Relaxed crystal structures

Rh4SbTe3 (P63/mmc), relaxed in r2SCAN:
{"group": "P6_3/mmc", "cell": {"a": 8.035, "c": 5.654}, "sites": [["Rh", "2a", 0, 0, 0], ["Rh", "6g", 0.5, 0, 0], ["Sb", "2c", "1/3", "2/3", 0.25], ["Te", "6h", 0.8323, 0.6646, 0.25]]}

Rh4GeTe3 (Cmcm), relaxed in r2SCAN:
{"group": "Cmcm", "cell": {"a": 7.81, "b": 13.719, "c": 5.66}, "sites": [["Rh", "8e", 0.2185, 0, 0], ["Rh", "8f", 0, 0.2476, 0.0072], ["Ge", "4c", 0, 0.0874, 0.25], ["Te", "4c", 0, 0.5814, 0.25], ["Te", "8g", 0.2587, 0.3359, 0.25]]}

Rh4SnTe3 (P63/mmc), relaxed in r2SCAN:
{"group": "P6_3/mmc", "cell": {"a": 8, "c": 5.678}, "sites": [["Rh", "2a", 0, 0, 0], ["Rh", "6g", 0.5, 0, 0], ["Sn", "2c", "1/3", "2/3", 0.25], ["Te", "6h", 0.8319, 0.6638, 0.25]]}

PbIr4Te3 (P63/mmc), relaxed in r2SCAN:
{"group": "P6_3/mmc", "cell": {"a": 8.168, "c": 5.649}, "sites": [["Ir", "2a", 0, 0, 0], ["Ir", "6g", 0.5, 0, 0], ["Pb", "2c", "1/3", "2/3", 0.25], ["Te", "6h", 0.8322, 0.6644, 0.25]]}

Rh4AsTe3 (Pmm2), relaxed in r2SCAN:
{"group": "Pmm2", "cell": {"a": 3.937, "b": 5.666, "c": 6.825}, "sites": [["Rh", "2g", 0, 0.2461, 0], ["Rh", "2h", 0.5, 0.2402, 0.4741], ["As", "1a", 0, 0, 0.3166], ["Te", "1b", 0, 0.5, 0.6458], ["Te", "1c", 0.5, 0, 0.8216], ["Te", "1d", 0.5, 0.5, 0.1563]]}

Rh4Sb3As (Pm), relaxed in r2SCAN:
{"group": "Pm", "cell": {"a": 5.928, "b": 3.809, "c": 6.346, "beta": 89.7}, "sites": [["Rh", "1a", 0.005, 0, 0.225], ["Rh", "1b", 0.4847, 0.5, 0.7226], ["Rh", "1b", 1.0047, 0.5, 0.8205], ["Rh", "1a", 0.4942, 0, 0.3467], ["As", "1a", 0.2015, 0, 0.6167], ["Sb", "1b", 0.305, 0.5, 0.1188], ["Sb", "1b", 0.8043, 0.5, 0.4419], ["Sb", "1a", 0.7024, 0, 0.9341]]}

Co4SbTe3 (P63/mmc), relaxed in r2SCAN:
{"group": "P6_3/mmc", "cell": {"a": 8.133, "c": 5.171}, "sites": [["Co", "2a", 0, 0, 0], ["Co", "6g", 0.5, 0, 0], ["Sb", "2c", "1/3", "2/3", 0.25], ["Te", "6h", 0.8298, 0.6596, 0.25]]}

Co4SbTe3 (P63/mmc), no spin, relaxed in r2SCAN:
{"group": "P6_3/mmc", "cell": {"a": 7.736, "c": 5.25}, "sites": [["Co", "2a", 0, 0, 0], ["Co", "6g", 0.5, 0, 0], ["Sb", "2c", "1/3", "2/3", 0.25], ["Te", "6h", 0.8319, 0.6638, 0.25]]}

Rh4SbTe3 (Pm), relaxed in r2SCAN:
{"group": "Pm", "cell": {"a": 6.001, "b": 3.851, "c": 7.297, "beta": 102.16}, "sites": [["Rh", "1a", 0, 0, 0], ["Rh", "1a", 0.4945, 0, 0.0856], ["Rh", "1b", 0.0765, 0.5, 0.504], ["Rh", "1b", 0.5784, 0.5, 0.4166], ["Sb", "1a", 0.2667, 0, 0.3504], ["Te", "1a", 0.7998, 0, 0.631], ["Te", "1b", 0.2661, 0.5, 0.8735], ["Te", "1b", 0.8145, 0.5, 0.16]]}

Rh4SbTe3 (Cmcm), relaxed in r2SCAN:
{"group": "Cmcm", "cell": {"a": 8.023, "b": 13.912, "c": 5.665}, "sites": [["Rh", "8e", 0.2467, 0, 0], ["Rh", "8f", 0, 0.2493, 0.0021], ["Sb", "4c", 0, 0.0823, 0.25], ["Te", "4c", 0, 0.5836, 0.25], ["Te", "8g", 0.253, 0.334, 0.25]]}

Rh4SbTe3 (P-6m2), relaxed in r2SCAN:
{"group": "P-6m2", "cell": {"a": 4.003, "c": 11.391}, "sites": [["Rh", "2g", 0, 0, 0.1218], ["Rh", "2g", 0, 0, 0.3718], ["Sb", "1c", "1/3", "2/3", 0], ["Te", "1d", "1/3", "2/3", 0.5], ["Te", "2i", "2/3", "1/3", 0.2494]]}

Rh4SbTe3 (P1), relaxed in r2SCAN:
{"group": "P1", "cell": {"a": 4.421, "b": 5.744, "c": 6.598, "alpha": 90.04, "beta": 90.06, "gamma": 104.47}, "sites": [["Rh", "1a", 0, 0, 0], ["Rh", "1a", 0, 0.4999, 0.084], ["Rh", "1a", 0.3086, 0.1057, 0.584], ["Rh", "1a", 0.3109, 0.6079, 0.5003], ["Sb", "1a", 0.8801, 0.8116, 0.3609], ["Te", "1a", 0.423, 0.2984, 0.2252], ["Te", "1a", 0.4232, 0.7978, 0.8617], ["Te", "1a", 0.8838, 0.3101, 0.7222]]}
